Relaxed structures from a DFT study of SiHI3 adsorbed on Cu(111)

They can include metastable forms and reference structures, such as a clean host or a free molecule. Learned potentials proposed many of the starting structures, and made any amorphous part.

A slab (Cu64HI3Si), relaxed in rev-vdW-DF2 with the first 32 atoms held:
69
Lattice="10.2041 0 0 -5.102 8.837 0 0 0 25" pbc="T T F"
Cu 1.276 0.736 6
Cu 3.826 0.736 6
Cu 6.378 0.736 6
Cu 8.929 0.736 6
Cu 0 2.946 6
Cu 2.551 2.946 6
Cu 5.102 2.946 6
Cu 7.653 2.946 6
Cu -1.276 5.155 6
Cu 1.275 5.155 6
Cu 3.826 5.155 6
Cu 6.378 5.155 6
Cu -2.551 7.364 6
Cu 0 7.364 6
Cu 2.551 7.364 6
Cu 5.102 7.364 6
Cu 0 0 8.083
Cu 2.551 0 8.083
Cu 5.102 0 8.083
Cu 7.653 0 8.083
Cu -1.276 2.209 8.083
Cu 1.275 2.209 8.083
Cu 3.826 2.209 8.083
Cu 6.378 2.209 8.083
Cu -2.551 4.418 8.083
Cu 0 4.418 8.083
Cu 2.551 4.418 8.083
Cu 5.102 4.418 8.083
Cu -3.827 6.628 8.083
Cu -1.276 6.628 8.083
Cu 1.276 6.628 8.083
Cu 3.826 6.628 8.083
Cu -0.039 1.492 10.143
Cu 2.518 1.49 10.145
Cu 5.069 1.492 10.141
Cu 7.613 1.492 10.139
Cu -1.316 3.7 10.143
Cu 1.24 3.703 10.144
Cu 3.795 3.702 10.145
Cu 6.341 3.706 10.149
Cu -0.036 5.917 10.142
Cu 2.515 5.915 10.143
Cu -1.314 8.121 10.148
Cu 1.238 8.126 10.14
Cu -2.592 5.915 10.168
Cu 5.071 5.915 10.173
Cu -3.863 8.116 10.172
Cu 3.796 8.118 10.152
Cu 1.229 0.789 12.184
Cu 3.788 0.781 12.199
Cu 6.331 0.763 12.217
Cu 8.876 0.781 12.197
Cu -0.041 2.975 12.21
Cu 2.501 2.974 12.213
Cu 5.045 2.958 12.199
Cu 7.618 2.953 12.202
Cu -1.299 5.169 12.179
Cu 1.23 5.176 12.21
Cu 3.758 5.17 12.184
Cu 6.335 5.168 12.234
Cu -2.584 7.396 12.233
Cu -0.024 7.391 12.202
Cu 2.486 7.388 12.197
Cu 5.044 7.398 12.246
I 6.386 4.273 14.918
I -1.777 7.805 14.921
I 4.37 7.796 14.972
Si -3.799 6.618 15.869
H -3.805 6.62 17.37

A slab (Cu64HI3Si), relaxed in rev-vdW-DF2 with the first 32 atoms held:
69
Lattice="10.2041 0 0 -5.102 8.837 0 0 0 25" pbc="T T F"
Cu 1.276 0.736 6
Cu 3.826 0.736 6
Cu 6.378 0.736 6
Cu 8.929 0.736 6
Cu 0 2.946 6
Cu 2.551 2.946 6
Cu 5.102 2.946 6
Cu 7.653 2.946 6
Cu -1.276 5.155 6
Cu 1.275 5.155 6
Cu 3.826 5.155 6
Cu 6.378 5.155 6
Cu -2.551 7.364 6
Cu 0 7.364 6
Cu 2.551 7.364 6
Cu 5.102 7.364 6
Cu 0 0 8.083
Cu 2.551 0 8.083
Cu 5.102 0 8.083
Cu 7.653 0 8.083
Cu -1.276 2.209 8.083
Cu 1.275 2.209 8.083
Cu 3.826 2.209 8.083
Cu 6.378 2.209 8.083
Cu -2.551 4.418 8.083
Cu 0 4.418 8.083
Cu 2.551 4.418 8.083
Cu 5.102 4.418 8.083
Cu -3.827 6.628 8.083
Cu -1.276 6.628 8.083
Cu 1.276 6.628 8.083
Cu 3.826 6.628 8.083
Cu 7.619 1.497 10.141
Cu -1.313 3.703 10.137
Cu 6.343 3.703 10.139
Cu -2.587 5.911 10.139
Cu -0.038 5.909 10.141
Cu 2.514 5.909 10.149
Cu 5.068 5.911 10.142
Cu 1.24 8.121 10.148
Cu 3.793 8.123 10.149
Cu -0.032 1.489 10.15
Cu 2.513 1.495 10.196
Cu 5.061 1.488 10.151
Cu 1.246 3.701 10.15
Cu 3.785 3.703 10.15
Cu -3.866 8.126 10.15
Cu -1.309 8.128 10.151
Cu 1.216 0.756 12.237
Cu 3.796 0.754 12.243
Cu 6.351 0.762 12.199
Cu 8.862 0.759 12.202
Cu -0.065 2.983 12.179
Cu 2.505 2.987 12.237
Cu 5.077 2.981 12.181
Cu 7.607 2.976 12.205
Cu -1.325 5.179 12.205
Cu 1.222 5.201 12.203
Cu 3.79 5.198 12.201
Cu 6.335 5.179 12.206
Cu -2.595 7.368 12.181
Cu -0.036 7.374 12.199
Cu 2.506 7.39 12.225
Cu 5.046 7.375 12.201
I 0.42 0.356 14.946
I 2.476 3.872 14.947
I 4.472 0.344 14.995
Si 2.446 1.53 15.883
H 2.445 1.531 17.382

A slab (Cu64HI3Si), relaxed in rev-vdW-DF2 with the first 32 atoms held:
69
Lattice="10.2041 0 0 -5.102 8.837 0 0 0 25" pbc="T T F"
Cu 1.276 0.736 6
Cu 3.826 0.736 6
Cu 6.378 0.736 6
Cu 8.929 0.736 6
Cu 0 2.946 6
Cu 2.551 2.946 6
Cu 5.102 2.946 6
Cu 7.653 2.946 6
Cu -1.276 5.155 6
Cu 1.275 5.155 6
Cu 3.826 5.155 6
Cu 6.378 5.155 6
Cu -2.551 7.364 6
Cu 0 7.364 6
Cu 2.551 7.364 6
Cu 5.102 7.364 6
Cu 0 0 8.083
Cu 2.551 0 8.083
Cu 5.102 0 8.083
Cu 7.653 0 8.083
Cu -1.276 2.209 8.083
Cu 1.275 2.209 8.083
Cu 3.826 2.209 8.083
Cu 6.378 2.209 8.083
Cu -2.551 4.418 8.083
Cu 0 4.418 8.083
Cu 2.551 4.418 8.083
Cu 5.102 4.418 8.083
Cu -3.827 6.628 8.083
Cu -1.276 6.628 8.083
Cu 1.276 6.628 8.083
Cu 3.826 6.628 8.083
Cu -0.036 1.491 10.15
Cu 2.517 1.492 10.142
Cu 5.066 1.492 10.138
Cu 7.615 1.49 10.141
Cu -1.31 3.702 10.148
Cu 1.242 3.705 10.149
Cu -0.034 5.916 10.141
Cu -3.868 8.122 10.15
Cu -1.31 8.122 10.139
Cu 1.239 8.122 10.137
Cu 3.787 3.708 10.15
Cu 6.344 3.71 10.151
Cu -2.592 5.907 10.151
Cu 2.52 5.907 10.15
Cu 5.064 5.913 10.196
Cu 3.797 8.12 10.15
Cu 1.238 0.78 12.201
Cu 3.784 0.761 12.205
Cu 6.329 0.761 12.205
Cu 8.876 0.782 12.203
Cu 5.058 2.949 12.181
Cu -0.045 2.972 12.225
Cu 2.495 2.957 12.201
Cu 7.618 2.955 12.198
Cu -1.301 5.181 12.199
Cu 1.209 5.178 12.203
Cu 3.767 5.175 12.238
Cu 6.347 5.173 12.242
Cu -2.576 7.4 12.181
Cu -0.045 7.394 12.205
Cu 2.487 7.401 12.179
Cu 5.056 7.406 12.237
I 2.992 4.768 14.95
I 5.036 8.29 14.947
I 7.046 4.77 14.984
Si 5.017 5.948 15.882
H 5.018 5.946 17.381

A slab (Cu64HI3Si), relaxed in rev-vdW-DF2 with the first 32 atoms held:
69
Lattice="10.2041 0 0 -5.102 8.837 0 0 0 25" pbc="T T F"
Cu 1.276 0.736 6
Cu 3.826 0.736 6
Cu 6.378 0.736 6
Cu 8.929 0.736 6
Cu 0 2.946 6
Cu 2.551 2.946 6
Cu 5.102 2.946 6
Cu 7.653 2.946 6
Cu -1.276 5.155 6
Cu 1.275 5.155 6
Cu 3.826 5.155 6
Cu 6.378 5.155 6
Cu -2.551 7.364 6
Cu 0 7.364 6
Cu 2.551 7.364 6
Cu 5.102 7.364 6
Cu 0 0 8.083
Cu 2.551 0 8.083
Cu 5.102 0 8.083
Cu 7.653 0 8.083
Cu -1.276 2.209 8.083
Cu 1.275 2.209 8.083
Cu 3.826 2.209 8.083
Cu 6.378 2.209 8.083
Cu -2.551 4.418 8.083
Cu 0 4.418 8.083
Cu 2.551 4.418 8.083
Cu 5.102 4.418 8.083
Cu -3.827 6.628 8.083
Cu -1.276 6.628 8.083
Cu 1.276 6.628 8.083
Cu 3.826 6.628 8.083
Cu -0.036 1.493 10.146
Cu 2.514 1.489 10.141
Cu 7.617 1.493 10.145
Cu -1.312 3.704 10.144
Cu 3.795 3.693 10.142
Cu -2.582 5.915 10.14
Cu 2.504 5.913 10.142
Cu 5.072 5.921 10.143
Cu -1.313 8.121 10.138
Cu 1.235 8.125 10.14
Cu 5.063 1.5 10.16
Cu 1.235 3.71 10.154
Cu 6.336 3.698 10.153
Cu -0.03 5.911 10.161
Cu -3.87 8.116 10.162
Cu 3.799 8.12 10.156
Cu 3.782 5.182 12.14
Cu 1.227 0.762 12.207
Cu 3.776 0.754 12.204
Cu 6.332 0.764 12.209
Cu 8.88 0.774 12.209
Cu -0.053 2.967 12.206
Cu 2.495 2.954 12.181
Cu 7.617 2.97 12.207
Cu -1.321 5.179 12.209
Cu 6.351 5.181 12.18
Cu -2.585 7.391 12.205
Cu -0.051 7.402 12.205
Cu 2.494 7.406 12.18
Cu 5.052 2.978 12.252
Cu 1.238 5.182 12.252
Cu 5.053 7.384 12.257
I 4.926 3.135 15.117
I 1.421 5.237 15.118
I 4.999 7.231 15.104
Si 3.784 5.206 15.913
H 3.785 5.206 17.405

A slab (Cu64HI3Si), relaxed in rev-vdW-DF2 with the first 32 atoms held:
69
Lattice="10.2041 0 0 -5.102 8.837 0 0 0 25" pbc="T T F"
Cu 1.276 0.736 6
Cu 3.826 0.736 6
Cu 6.378 0.736 6
Cu 8.929 0.736 6
Cu 0 2.946 6
Cu 2.551 2.946 6
Cu 5.102 2.946 6
Cu 7.653 2.946 6
Cu -1.276 5.155 6
Cu 1.275 5.155 6
Cu 3.826 5.155 6
Cu 6.378 5.155 6
Cu -2.551 7.364 6
Cu 0 7.364 6
Cu 2.551 7.364 6
Cu 5.102 7.364 6
Cu 0 0 8.083
Cu 2.551 0 8.083
Cu 5.102 0 8.083
Cu 7.653 0 8.083
Cu -1.276 2.209 8.083
Cu 1.275 2.209 8.083
Cu 3.826 2.209 8.083
Cu 6.378 2.209 8.083
Cu -2.551 4.418 8.083
Cu 0 4.418 8.083
Cu 2.551 4.418 8.083
Cu 5.102 4.418 8.083
Cu -3.827 6.628 8.083
Cu -1.276 6.628 8.083
Cu 1.276 6.628 8.083
Cu 3.826 6.628 8.083
Cu 2.528 1.492 10.143
Cu -1.307 3.696 10.148
Cu 6.342 3.707 10.143
Cu -0.024 5.902 10.135
Cu 5.07 5.904 10.146
Cu -3.854 8.116 10.143
Cu 1.249 8.111 10.137
Cu -0.044 1.486 10.161
Cu 5.078 1.484 10.168
Cu 7.622 1.483 10.151
Cu 1.259 3.686 10.152
Cu 3.801 3.697 10.185
Cu -2.586 5.902 10.151
Cu 2.529 5.913 10.177
Cu -1.302 8.128 10.15
Cu 3.789 8.115 10.163
Cu 3.772 0.731 12.225
Cu 6.33 0.72 12.189
Cu 1.225 0.753 12.18
Cu -0.043 2.976 12.207
Cu 2.496 2.967 12.241
Cu 5.097 2.962 12.201
Cu 7.631 2.992 12.188
Cu -1.306 5.178 12.207
Cu 1.223 5.16 12.204
Cu 3.782 5.177 12.239
Cu 6.364 5.22 12.214
Cu -2.583 7.391 12.19
Cu -0.053 7.351 12.183
Cu 2.497 7.355 12.233
Cu 5.08 7.406 12.182
Cu 8.912 0.78 12.256
H 6.193 2.916 13.629
I 7.559 0.068 14.52
I 3.408 1.787 14.739
I 4.961 5.575 14.714
Si 5.757 3.001 15.202
